Relaxed point defects in W2S13Bi3Al3 (P312)

Each is one defect in a periodic cell, named by the atoms that it adds and removes. Nearby atoms may have rearranged, and its site needn't be the most stable one. Unless it was free, the lattice is the bulk crystal's, which may come from another functional.

One interstitial W atom (Al18Bi18S78W13, charge +1, atomic moments summing to 0.8 μB), loosely relaxed in r2SCAN+rVV10:
127
Lattice="9.7643 5.6374 0 0 11.2748 0 0 0 25.9875" pbc="T T T"
W 2.232 2.803 0
W 3.859 5.595 0.016
W 7.108 5.585 0.02
W 2.184 8.402 0.009
W 5.485 8.415 0.03
W 8.736 8.395 0.017
W 0.601 11.208 0.033
W 3.853 11.225 0.028
W 7.133 11.189 -0.002
W 5.461 14.047 0.029
W 8.717 14.042 0.018
S 0.59 3.717 1.534
S 2.219 6.517 1.537
S 8.746 12.158 1.534
S 3.844 3.727 1.559
S 5.488 6.535 1.551
S 8.74 6.515 1.554
S 0.574 9.332 1.566
S 3.796 9.327 1.567
S 7.121 9.335 1.562
S 5.535 12.123 1.556
S 2.233 12.227 1.56
S 7.088 14.982 1.553
W 3.857 11.245 3.194
S 4.615 13.08 4.431
S 5.052 9.669 4.51
S 1.876 11.018 4.477
S 1.691 3.822 4.815
S 4.972 5.648 4.832
S 1.655 7.476 4.797
S 8.217 7.514 4.836
S 8.246 11.269 4.819
S 8.184 15.05 4.827
Bi 0.754 1.771 6.152
Bi 3.885 7.666 6.157
Bi 6.942 13.105 6.166
Bi 3.86 3.742 6.369
Bi 0.607 9.362 6.374
Bi 7.146 9.422 6.389
Bi 0.609 5.641 6.481
Bi 7.129 5.65 6.539
Bi 3.861 11.297 6.562
S 2.895 5.709 8.147
S 9.329 9.267 8.163
S 9.169 13.199 8.167
S 2.756 1.942 8.323
S 6.044 3.725 8.279
S 9.357 5.674 8.257
S 5.984 7.561 8.264
S 2.763 9.354 8.316
S 6.097 11.295 8.315
Al 2.833 5.667 10.341
Al 9.316 9.419 10.349
Al 6.073 3.792 10.435
Al 9.337 5.67 10.417
Al 6.069 7.557 10.422
Al 9.331 13.201 10.351
Al 2.813 1.924 10.481
Al 2.818 9.422 10.472
Al 6.083 11.313 10.473
S 1.714 3.837 11.282
S 4.976 5.673 11.311
S 1.719 7.511 11.282
S 8.247 7.559 11.304
S 8.288 11.305 11.282
S 8.262 15.06 11.31
S 4.996 9.432 11.362
S 1.735 11.308 11.36
S 4.992 13.192 11.366
S 1.03 1.887 14.638
S 4.284 3.764 14.638
S 1.029 5.641 14.639
S 7.538 5.642 14.634
S 4.282 7.521 14.642
S 1.033 9.398 14.634
S 7.54 9.403 14.634
S 4.28 11.279 14.644
S 7.538 13.158 14.638
Al 3.201 1.885 15.547
Al 6.455 3.762 15.545
Al 3.199 5.641 15.546
Al 9.712 5.641 15.54
Al 6.457 7.522 15.541
Al 9.709 9.402 15.547
Al 6.455 11.278 15.544
Al 9.712 13.157 15.543
Al 3.2 9.399 15.551
S 3.234 1.925 17.701
S 6.491 3.793 17.702
S 3.23 5.662 17.701
S 9.741 5.664 17.695
S 6.493 7.564 17.697
S 3.236 9.429 17.707
S 9.745 9.429 17.704
S 6.485 11.302 17.699
S 9.746 13.202 17.698
Bi 2.148 3.797 19.61
Bi 5.411 5.688 19.58
Bi 2.157 7.551 19.591
Bi 8.669 7.552 19.589
Bi 5.408 9.438 19.607
Bi 2.154 11.322 19.583
Bi 8.666 11.323 19.577
Bi 5.412 13.19 19.588
Bi 8.661 15.074 19.607
S 4.337 3.805 21.144
S 1.082 9.439 21.148
S 7.595 9.441 21.145
S 1.063 1.915 21.178
S 1.056 5.679 21.173
S 7.569 5.68 21.171
S 4.319 7.556 21.175
S 4.313 11.316 21.171
S 7.573 13.192 21.173
S 0.586 3.707 24.45
S 3.861 3.718 24.47
S 2.232 6.527 24.455
S 5.489 6.535 24.472
S 8.746 6.513 24.475
S 7.099 9.318 24.469
S 0.571 9.351 24.476
S 3.838 9.352 24.485
S 2.235 12.163 24.482
S 5.481 12.154 24.482
S 8.74 12.167 24.451
S 7.089 14.982 24.471
W 0.599 5.586 25.983

S in place of one Bi atom (Al18Bi17S79W12, charge +1), loosely relaxed in r2SCAN+rVV10:
126
Lattice="9.7643 5.6374 0 0 11.2748 0 0 0 25.9875" pbc="T T T"
W 1.617 2.809 0.023
W 3.246 5.627 0.023
W 6.501 5.625 0.024
W 1.619 8.445 0.019
W 4.872 8.445 0.018
W 8.132 8.444 0.023
W 3.243 11.26 0.016
W 6.502 11.262 0.021
W 9.756 11.262 0.022
W 4.874 14.084 0.021
W 8.126 14.082 0.022
W 9.753 16.9 0.019
S 4.867 12.195 1.544
S 1.612 0.93 1.551
S 3.25 3.748 1.553
S 1.616 6.563 1.555
S 4.872 6.572 1.553
S 8.126 6.561 1.555
S 3.244 9.384 1.552
S 6.507 9.38 1.552
S 9.757 9.386 1.56
S 8.127 12.207 1.553
S 6.501 15.02 1.561
S 9.76 15.022 1.551
S 5.282 9.668 4.787
S 2.491 11.274 4.788
S 5.289 12.907 4.838
S 2.226 3.656 4.882
S 5.351 5.61 4.901
S 2.225 7.612 4.867
S 8.726 7.595 4.908
S 8.571 11.267 4.886
S 8.704 14.957 4.903
S 4.347 11.272 5.704
Bi 1.087 5.629 6.159
Bi 7.599 5.645 6.282
Bi 4.337 7.568 6.545
Bi 1.141 1.864 6.58
Bi 4.334 3.712 6.592
Bi 1.135 9.418 6.557
Bi 7.56 9.435 6.599
Bi 7.563 13.128 6.581
S 0.03 3.794 8.229
S 3.214 5.652 8.224
S 0.039 7.482 8.224
S 3.341 9.537 8.234
S 6.33 11.29 8.26
S 3.357 12.993 8.257
S 6.549 3.824 8.353
S 9.705 5.636 8.354
S 6.538 7.464 8.357
Al 3.269 1.887 10.41
Al 0.001 3.749 10.426
Al 3.293 5.65 10.416
Al 0 7.552 10.416
Al 3.265 9.406 10.395
Al 6.518 11.289 10.413
Al 6.513 7.545 10.514
Al 0.027 11.287 10.512
Al 6.511 15.032 10.514
S 2.18 3.777 11.277
S 2.178 7.523 11.276
S 8.7 11.288 11.277
S 5.414 5.651 11.378
S 8.702 7.548 11.379
S 5.421 9.426 11.352
S 2.201 11.282 11.351
S 5.427 13.153 11.361
S 8.7 15.027 11.377
S 1.081 1.866 14.6
S 4.336 3.742 14.601
S 1.08 5.62 14.596
S 7.589 5.621 14.601
S 4.333 7.503 14.6
S 1.084 9.379 14.601
S 7.592 9.382 14.6
S 4.335 11.258 14.604
S 7.589 13.138 14.602
Al 3.249 5.621 15.518
Al 6.503 7.503 15.519
Al 3.252 9.381 15.526
Al 9.76 9.381 15.524
Al 6.503 11.259 15.521
Al 3.251 13.137 15.521
Al 9.76 13.137 15.519
Al 6.504 15.016 15.524
Al 9.762 16.896 15.518
S 0.006 0.015 17.667
S 3.261 1.893 17.67
S 0.006 3.773 17.676
S 6.516 3.773 17.675
S 3.26 5.653 17.667
S 0.008 7.53 17.668
S 6.516 7.53 17.667
S 3.26 9.41 17.678
S 6.516 11.289 17.671
Bi 2.18 3.779 19.567
Bi 5.431 5.657 19.568
Bi 2.179 7.536 19.571
Bi 8.687 7.535 19.571
Bi 5.433 9.413 19.568
Bi 2.176 11.293 19.568
Bi 8.688 11.296 19.571
Bi 5.433 13.174 19.571
Bi 8.689 15.053 19.565
S 1.091 1.908 21.141
S 4.356 3.78 21.143
S 1.09 5.65 21.143
S 7.598 5.648 21.14
S 4.345 7.543 21.144
S 1.1 9.416 21.143
S 7.611 9.417 21.143
S 4.343 11.286 21.14
S 7.6 13.184 21.143
S 3.241 3.748 24.477
S 1.621 6.57 24.477
S 4.877 6.561 24.476
S 8.128 6.571 24.477
S 3.245 9.383 24.467
S 6.498 9.383 24.476
S 9.757 9.385 24.471
S 1.619 12.201 24.475
S 4.876 12.208 24.475
S 8.131 12.199 24.476
S 6.501 15.023 24.472
S 9.749 15.021 24.475

S in place of one W atom (Al18Bi18S79W11, charge -2), relaxed in r2SCAN+rVV10:
126
Lattice="9.7643 5.6374 0 0 11.2748 0 0 0 25.9875" pbc="T T T"
W 1.701 2.823 0.003
W 0.007 5.592 -0.001
W 3.245 5.619 0.003
W 6.428 5.633 0.001
S 9.727 6.458 0.009
W 1.598 8.378 -0.001
W 4.844 8.467 0.001
W 8.051 8.47 0.001
W 3.346 11.288 0
W 4.926 14.094 0
S 3.304 3.754 1.538
S 1.617 6.513 1.541
S 4.829 6.597 1.541
S 0.004 9.266 1.526
S 3.208 9.388 1.52
S 6.472 9.406 1.544
S 9.76 9.359 1.54
S 1.752 12.234 1.549
S 4.938 12.223 1.545
S 8.148 12.165 1.532
S 6.552 15.02 1.523
S 8.001 6.593 1.555
S 2.142 3.742 4.843
S 5.411 5.606 4.84
S 2.167 7.501 4.832
S 8.68 7.503 4.837
S 5.399 9.369 4.844
S 8.664 11.24 4.839
S 2.166 11.256 4.831
S 5.404 13.144 4.826
S 8.659 15.018 4.804
Bi 1.07 1.859 6.412
Bi 4.323 3.74 6.417
Bi 1.064 5.629 6.411
Bi 7.581 5.617 6.403
Bi 4.322 7.495 6.415
Bi 1.06 9.381 6.382
Bi 7.574 9.372 6.42
Bi 4.327 11.261 6.411
Bi 7.576 13.15 6.387
S 3.237 1.868 8.328
S 6.491 3.757 8.321
S 3.232 5.629 8.33
S 9.745 5.629 8.321
S 6.486 7.507 8.33
S 3.23 9.391 8.304
S 9.748 9.388 8.314
S 6.498 11.276 8.317
S 9.741 13.16 8.319
Al 0 0.007 10.472
Al 3.259 1.885 10.479
Al 0.003 3.764 10.469
Al 6.514 3.772 10.476
Al 3.262 5.65 10.483
Al 0.004 7.529 10.472
Al 6.507 7.526 10.481
Al 3.259 9.403 10.461
Al 6.512 11.285 10.47
S 2.17 3.772 11.384
S 5.427 5.65 11.394
S 2.169 7.533 11.382
S 8.679 7.531 11.382
S 5.422 9.415 11.381
S 2.171 11.282 11.378
S 8.682 11.286 11.377
S 5.429 13.17 11.383
S 8.679 15.045 11.385
S 1.09 1.864 14.605
S 4.348 3.743 14.596
S 1.089 5.62 14.593
S 7.598 5.621 14.611
S 4.339 7.503 14.603
S 1.089 9.38 14.605
S 7.603 9.379 14.597
S 4.346 11.254 14.599
S 7.596 13.142 14.598
Al 0.004 3.748 15.511
Al 3.254 5.621 15.502
Al 0 7.5 15.507
Al 6.51 7.51 15.508
Al 3.257 9.387 15.521
Al 0.005 11.265 15.518
Al 6.514 11.263 15.508
Al 3.263 13.141 15.507
Al 6.509 15.019 15.518
S 0.014 3.763 17.668
S 3.268 5.642 17.656
S 0.023 7.514 17.659
S 6.525 7.528 17.662
S 3.268 9.401 17.677
S 0.025 11.27 17.671
S 6.535 11.274 17.66
S 3.281 13.148 17.658
S 6.539 15.033 17.675
Bi 2.188 3.767 19.561
Bi 5.439 5.653 19.565
Bi 2.184 7.533 19.591
Bi 8.697 7.523 19.568
Bi 5.437 9.413 19.576
Bi 2.188 11.288 19.604
Bi 8.698 11.293 19.583
Bi 5.444 13.163 19.58
Bi 8.709 15.038 19.602
S 4.362 3.78 21.142
S 1.097 5.638 21.15
S 7.603 5.647 21.146
S 7.618 9.407 21.142
S 1.086 1.909 21.154
S 4.36 7.541 21.152
S 1.112 9.416 21.184
S 4.355 11.284 21.165
S 7.601 13.175 21.166
S 8.01 6.599 24.438
S 6.462 9.402 24.442
S 8.154 12.149 24.446
S 1.753 12.223 24.448
S 4.941 12.233 24.439
S 9.762 14.887 24.437
S 3.292 3.754 24.455
S 1.624 6.519 24.451
S 4.834 6.587 24.452
S 3.209 9.387 24.467
S 9.762 9.356 24.451
S 6.547 15.025 24.459
W 6.523 11.254 25.985
W 8.162 14.029 25.979

S in place of one W atom (Al18Bi18S79W11, charge -1, atomic moments summing to 0.8 μB), relaxed in r2SCAN+rVV10:
126
Lattice="9.7643 5.6374 0 0 11.2748 0 0 0 25.9875" pbc="T T T"
W 1.699 2.825 0.001
W 0.004 5.591 -0.001
W 3.246 5.617 0.002
W 6.431 5.64 0
S 9.732 6.459 0.002
W 1.595 8.374 0.001
W 4.843 8.467 0
W 8.053 8.471 -0.001
W 3.341 11.29 -0.001
W 4.927 14.098 -0.001
S 3.303 3.753 1.537
S 1.617 6.509 1.539
S 4.829 6.597 1.538
S 0.005 9.257 1.53
S 3.206 9.389 1.52
S 6.471 9.405 1.542
S 9.76 9.36 1.539
S 1.747 12.236 1.549
S 4.936 12.226 1.543
S 8.145 12.161 1.533
S 6.555 15.024 1.524
S 8.005 6.594 1.551
S 2.143 3.743 4.841
S 5.409 5.61 4.837
S 2.162 7.501 4.831
S 8.668 7.508 4.84
S 5.399 9.378 4.843
S 8.664 11.245 4.838
S 2.163 11.257 4.832
S 5.406 13.147 4.834
S 8.656 15.017 4.806
Bi 1.068 1.861 6.406
Bi 4.321 3.742 6.408
Bi 1.065 5.624 6.405
Bi 7.581 5.614 6.393
Bi 4.323 7.499 6.408
Bi 1.062 9.38 6.375
Bi 7.575 9.377 6.414
Bi 4.326 11.261 6.409
Bi 7.578 13.145 6.385
S 3.237 5.625 8.319
S 6.496 7.498 8.319
S 3.233 9.385 8.304
S 9.751 9.384 8.311
S 6.501 11.271 8.314
S 3.239 13.143 8.32
S 9.747 13.149 8.311
S 6.494 15.021 8.309
S 9.75 16.897 8.314
Al 0.002 0.01 10.462
Al 3.257 1.889 10.469
Al 0.003 3.767 10.463
Al 6.512 3.766 10.461
Al 3.257 5.646 10.468
Al 0.002 7.525 10.46
Al 6.511 7.525 10.468
Al 3.257 9.405 10.457
Al 6.514 11.285 10.464
S 2.17 3.769 11.385
S 5.427 5.645 11.381
S 2.171 7.528 11.377
S 8.682 7.528 11.38
S 5.424 9.408 11.376
S 2.173 11.282 11.379
S 8.683 11.283 11.379
S 5.427 13.164 11.381
S 8.68 15.043 11.377
S 1.086 1.866 14.608
S 4.346 3.748 14.611
S 1.086 5.625 14.608
S 7.597 5.624 14.608
S 4.34 7.506 14.606
S 1.089 9.384 14.608
S 7.598 9.383 14.603
S 4.341 11.26 14.605
S 7.596 13.144 14.609
Al 0.002 3.746 15.522
Al 3.257 5.627 15.521
Al 0.002 7.507 15.525
Al 6.511 7.505 15.517
Al 3.257 9.384 15.528
Al 0.002 11.262 15.527
Al 6.511 11.263 15.518
Al 3.257 13.143 15.52
Al 6.513 15.023 15.53
S 0.013 3.768 17.674
S 3.266 5.652 17.67
S 0.017 7.527 17.674
S 6.525 7.527 17.666
S 3.268 9.404 17.679
S 0.02 11.276 17.676
S 6.528 11.282 17.667
S 3.272 13.153 17.668
S 6.535 15.039 17.683
Bi 2.191 3.769 19.567
Bi 5.441 5.65 19.572
Bi 2.185 7.535 19.596
Bi 8.699 7.526 19.577
Bi 5.441 9.41 19.578
Bi 2.189 11.28 19.605
Bi 8.699 11.291 19.585
Bi 5.445 13.164 19.584
Bi 8.706 15.041 19.609
S 1.098 1.905 21.149
S 4.366 3.773 21.14
S 1.101 5.636 21.145
S 7.603 5.647 21.147
S 4.359 7.537 21.147
S 7.62 9.409 21.146
S 1.111 9.408 21.181
S 4.361 11.279 21.159
S 7.606 13.169 21.161
S 8.011 6.602 24.435
S 6.46 9.403 24.441
S 9.762 9.358 24.448
S 8.151 12.15 24.447
S 1.75 12.226 24.441
S 4.939 12.236 24.44
S 9.762 14.889 24.448
S 3.292 3.754 24.453
S 1.623 6.517 24.452
S 4.832 6.587 24.451
S 3.206 9.387 24.468
S 6.552 15.027 24.46
W 6.521 11.253 25.984
W 8.167 14.026 25.983

Al in place of one S atom (Al19Bi18S77W12, charge +1), relaxed in r2SCAN+rVV10:
126
Lattice="9.7643 5.6374 0 0 11.2748 0 0 0 25.9875" pbc="T T T"
S 1.597 0.938 1.512
S 6.477 3.75 1.521
S 3.237 3.752 1.497
S 1.595 6.566 1.512
S 4.845 6.576 1.507
S 8.106 6.571 1.526
S 3.226 9.392 1.517
S 6.477 9.39 1.522
S 9.726 9.389 1.509
S 4.839 12.203 1.488
S 8.108 12.206 1.521
S 9.742 15.026 1.518
S 1.686 3.594 4.436
S 5.635 12.697 4.548
S 5.72 6.008 4.705
S 2.209 7.438 4.848
S 2.185 11.185 4.831
S 8.677 14.978 4.873
Bi 4.295 3.663 4.954
S 8.644 11.173 5.031
S 8.687 7.477 5.172
S 5.417 9.392 5.19
Bi 1.139 5.495 6.287
Bi 1.247 1.865 6.353
Bi 4.306 11.399 6.421
Bi 7.562 13.118 6.398
Bi 7.582 5.543 6.502
Bi 4.354 7.405 6.487
Bi 1.102 9.316 6.468
Bi 7.613 9.35 6.899
Al 4.008 3.241 8.06
S 0.01 7.368 8.236
S 3.301 9.408 8.299
S 0.089 11.264 8.296
S 6.258 3.613 8.442
S 0.153 3.651 8.435
S 3.249 5.379 8.462
S 6.475 7.376 8.471
S 6.415 11.323 8.452
Al 3.313 2.002 10.314
Al 9.76 13.129 10.415
Al 0.028 0.02 10.461
Al 3.267 9.427 10.469
Al 0.019 3.749 10.6
Al 3.229 5.6 10.646
Al 6.5 7.498 10.636
Al 6.494 11.283 10.621
Al 6.478 14.989 10.628
S 2.15 7.552 11.342
S 2.221 11.355 11.269
S 8.71 15.024 11.31
S 8.693 7.486 11.447
S 8.695 11.292 11.414
S 2.154 3.748 11.532
S 5.414 5.616 11.513
S 5.4 9.387 11.462
S 5.418 13.138 11.525
S 1.081 1.868 14.618
S 4.339 3.749 14.628
S 1.083 5.63 14.617
S 7.592 5.622 14.616
S 4.332 7.506 14.617
S 1.086 9.389 14.604
S 7.594 9.386 14.613
S 4.334 11.261 14.616
S 7.592 13.147 14.616
Al 0 3.748 15.534
Al 3.251 5.626 15.536
Al 0 7.511 15.528
Al 6.505 7.504 15.527
Al 3.25 9.386 15.535
Al -0.001 11.264 15.529
Al 6.505 11.266 15.529
Al 3.251 13.141 15.529
Al 6.508 15.021 15.54
S 0.006 0.022 17.678
S 3.262 1.9 17.679
S 0.007 3.782 17.686
S 6.519 3.782 17.692
S 3.261 5.664 17.684
S 0.011 7.543 17.677
S 6.518 7.538 17.675
S 3.26 9.417 17.687
S 6.516 11.298 17.677
Bi 2.181 3.787 19.572
Bi 5.432 5.667 19.576
Bi 2.18 7.546 19.582
Bi 8.688 7.544 19.576
Bi 5.434 9.421 19.573
Bi 2.176 11.302 19.574
Bi 8.687 11.305 19.574
Bi 5.434 13.182 19.577
Bi 8.691 15.062 19.576
S 1.091 1.917 21.145
S 4.359 3.788 21.148
S 1.089 5.655 21.145
S 7.599 5.657 21.147
S 7.612 9.427 21.146
S 4.344 11.292 21.143
S 7.6 13.191 21.147
S 4.346 7.554 21.15
S 1.103 9.426 21.153
S 1.593 0.929 24.435
S 3.217 3.752 24.433
S 6.489 3.755 24.433
S 1.598 6.578 24.435
S 4.86 6.566 24.436
S 8.109 6.576 24.444
S 3.223 9.385 24.427
S 6.473 9.389 24.437
S 9.73 9.388 24.43
S 4.857 12.21 24.429
S 8.111 12.205 24.44
S 9.727 15.026 24.443
W 1.591 2.812 25.966
W 4.858 2.813 25.957
W 3.225 5.635 25.962
W 6.482 5.631 25.975
W 9.732 5.632 25.975
W 1.599 8.451 25.971
W 4.85 8.452 25.968
W 8.102 8.451 25.971
W 3.22 11.265 25.958
W 6.481 11.266 25.969
W 9.735 11.267 25.967
W 8.108 14.085 25.977

Al in place of one S atom (Al19Bi18S77W12, charge -1), loosely relaxed in r2SCAN+rVV10:
126
Lattice="9.7643 5.6374 0 0 11.2748 0 0 0 25.9875" pbc="T T T"
S 0.167 3.594 1.506
S 3.429 3.574 1.489
S 1.794 6.417 1.512
S 5.05 6.408 1.512
S 8.313 6.395 1.486
S 0.169 9.232 1.502
S 3.419 9.234 1.513
S 6.673 9.232 1.515
S 5.048 12.046 1.501
S 1.793 12.05 1.491
S 8.301 12.06 1.496
S 6.672 14.867 1.504
S 2.513 4.457 4.404
S 7.987 7.492 4.425
Bi 0.915 2.253 4.78
S 8.601 11.286 4.786
S 8.557 14.959 4.84
S 2.081 11.089 4.857
S 5.284 13.152 4.898
S 5.369 5.797 5.105
S 2.116 7.654 5.142
S 5.267 9.554 5.238
Bi 1.047 5.515 6.287
Bi 7.618 5.682 6.32
Bi 7.741 9.284 6.338
Bi 4.089 3.707 6.376
Bi 7.481 13.103 6.487
Bi 0.91 9.469 6.555
Bi 4.045 11.518 6.599
Bi 4.305 7.598 6.812
Al 1.698 2.175 8.094
S 6.408 3.784 8.229
S 6.422 11.16 8.307
S 9.708 13.044 8.321
S 0.231 0.391 8.422
S 6.61 7.501 8.432
S 3.166 5.548 8.492
S 3.091 9.531 8.502
S 0.123 3.775 8.602
Al 2.981 2.026 10.384
Al 6.429 3.834 10.396
Al 6.43 11.356 10.457
Al 9.707 13.208 10.469
Al 0.043 0.142 10.58
Al 3.182 5.699 10.633
Al 6.491 7.587 10.576
Al 3.174 9.49 10.656
Al 0.009 3.856 10.757
S 5.305 13.249 11.246
S 8.622 15.131 11.274
S 5.407 5.687 11.44
S 2.08 7.594 11.479
S 5.387 9.47 11.46
S 8.569 11.404 11.461
S 8.637 7.584 11.567
S 2.122 11.32 11.607
S 2.137 3.919 11.704
S 1.049 1.924 14.642
S 4.32 3.799 14.626
S 1.04 5.685 14.64
S 7.562 5.674 14.622
S 4.307 7.558 14.614
S 1.047 9.435 14.628
S 7.566 9.441 14.628
S 4.313 11.319 14.619
S 7.557 13.203 14.62
Al 3.228 1.923 15.514
Al 6.48 3.801 15.531
Al 3.222 5.676 15.511
Al 9.73 5.678 15.523
Al 6.479 7.557 15.513
Al 3.223 9.441 15.513
Al 9.731 9.44 15.535
Al 6.478 11.321 15.519
Al 9.723 13.201 15.529
S 3.235 1.94 17.673
S 6.489 3.811 17.69
S 3.223 5.692 17.669
S 9.725 5.688 17.681
S 6.486 7.577 17.669
S 3.231 9.446 17.674
S 9.734 9.45 17.694
S 6.481 11.331 17.677
S 9.734 13.216 17.687
Bi 2.143 11.332 19.541
Bi 2.143 3.817 19.563
Bi 5.397 5.699 19.551
Bi 2.147 7.576 19.567
Bi 8.653 7.574 19.574
Bi 5.396 9.453 19.568
Bi 8.652 11.337 19.565
Bi 5.403 13.214 19.572
Bi 8.651 15.089 19.581
S 1.064 1.938 21.135
S 4.326 3.828 21.132
S 1.053 5.692 21.135
S 7.552 5.693 21.14
S 4.315 7.579 21.143
S 1.078 9.465 21.132
S 7.575 9.462 21.138
S 4.3 11.328 21.131
S 7.567 13.216 21.152
S 0.159 3.599 24.423
S 3.413 3.593 24.424
S 1.801 6.416 24.431
S 5.048 6.409 24.427
S 8.306 6.42 24.423
S 0.163 9.223 24.422
S 3.423 9.228 24.421
S 6.667 9.224 24.435
S 1.802 12.044 24.41
S 5.057 12.048 24.421
S 8.308 12.045 24.422
S 6.676 14.872 24.413
W 1.788 2.648 25.949
W 0.173 11.106 25.943
W 5.053 13.925 25.947
W 0.17 5.477 25.959
W 3.421 5.47 25.964
W 6.675 5.469 25.953
W 1.796 8.294 25.959
W 5.044 8.288 25.966
W 8.3 8.291 25.963
W 3.425 11.107 25.951
W 6.677 11.107 25.958
W 8.3 13.932 25.953

Al in place of one W atom (Al19Bi18S78W11, charge -1), relaxed in r2SCAN+rVV10:
126
Lattice="9.7643 5.6374 0 0 11.2748 0 0 0 25.9875" pbc="T T T"
Al 1.615 2.822 0.004
W 3.298 5.674 0.005
W 6.542 5.654 -0.001
W 1.626 8.415 0
W 4.874 8.461 0
W 8.081 8.468 -0.002
W 6.482 11.286 0
W 9.718 11.313 0.002
W 4.96 14.131 0.004
W 8.126 14.09 0
S 3.312 3.78 1.507
S 6.546 3.788 1.55
S 1.621 6.539 1.531
S 4.912 6.6 1.534
S 8.162 6.585 1.527
S 3.243 9.348 1.548
S 0.001 9.359 1.53
S 6.483 9.413 1.531
S 9.726 9.414 1.507
S 1.631 12.166 1.492
S 4.842 12.226 1.516
S 8.097 12.231 1.536
S 2.162 3.747 4.82
S 5.424 5.617 4.828
S 2.17 7.51 4.831
S 8.674 7.513 4.832
S 5.411 9.379 4.832
S 2.168 11.254 4.818
S 8.676 11.253 4.828
S 5.425 13.144 4.828
S 8.667 15.017 4.834
Bi 1.084 1.868 6.385
Bi 4.334 3.743 6.392
Bi 1.08 5.619 6.392
Bi 7.591 5.626 6.401
Bi 4.336 7.502 6.401
Bi 1.084 9.387 6.399
Bi 7.589 9.385 6.404
Bi 4.331 11.262 6.394
Bi 7.588 13.137 6.403
S 3.251 5.626 8.307
S -0.001 7.507 8.309
S 6.506 7.508 8.311
S 3.254 9.386 8.303
S 9.763 9.384 8.299
S 0 11.271 8.309
S 6.502 11.267 8.311
S 3.25 13.146 8.307
S 6.505 15.024 8.304
Al 0.005 0.013 10.458
Al 3.26 1.894 10.456
Al 0.004 3.772 10.451
Al 6.514 3.772 10.455
Al 3.259 5.652 10.456
Al 0.004 7.531 10.458
Al 6.513 7.531 10.46
Al 3.26 9.409 10.455
Al 6.515 11.29 10.46
S 2.173 3.773 11.37
S 5.429 5.65 11.372
S 2.175 7.531 11.372
S 8.684 7.532 11.37
S 5.428 9.41 11.372
S 2.176 11.287 11.37
S 8.686 11.287 11.371
S 5.429 13.169 11.373
S 8.682 15.047 11.373
S 1.079 1.867 14.619
S 4.337 3.744 14.617
S 1.079 5.622 14.616
S 7.589 5.623 14.617
S 4.334 7.503 14.615
S 1.082 9.382 14.616
S 7.592 9.382 14.618
S 4.335 11.26 14.616
S 7.589 13.141 14.616
Al 3.25 5.623 15.53
Al 6.504 7.503 15.53
Al 3.251 9.382 15.533
Al 9.76 9.382 15.536
Al 6.505 11.26 15.53
Al 3.25 13.14 15.531
Al 9.76 13.14 15.528
Al 6.505 15.019 15.533
Al 9.76 16.898 15.53
S 0.005 0.013 17.68
S 3.256 1.89 17.68
S 0.006 3.767 17.689
S 6.513 3.766 17.685
S 3.255 5.641 17.679
S 0.004 7.525 17.677
S 6.513 7.523 17.679
S 3.257 9.405 17.684
S 6.509 11.288 17.679
Bi 2.176 3.77 19.603
Bi 5.425 5.646 19.589
Bi 2.175 7.529 19.586
Bi 8.688 7.533 19.596
Bi 5.429 9.41 19.585
Bi 2.177 11.289 19.593
Bi 8.683 11.287 19.586
Bi 5.425 13.173 19.596
Bi 8.685 15.048 19.584
S 1.088 1.895 21.166
S 4.351 3.775 21.174
S 1.082 5.648 21.157
S 7.594 5.644 21.155
S 4.342 7.536 21.156
S 1.097 9.409 21.157
S 7.604 9.413 21.16
S 4.344 11.281 21.16
S 7.597 13.177 21.155
S 6.543 3.786 24.439
S 3.243 9.344 24.437
S 3.296 3.777 24.497
S 1.628 6.545 24.462
S 4.913 6.589 24.456
S 8.165 6.594 24.455
S 6.472 9.414 24.452
S 9.728 9.415 24.482
S 1.636 12.152 24.48
S 4.849 12.239 24.471
S 8.103 12.222 24.454
S 9.756 14.992 24.455
W 3.26 11.185 25.983
W 9.752 16.856 25.982
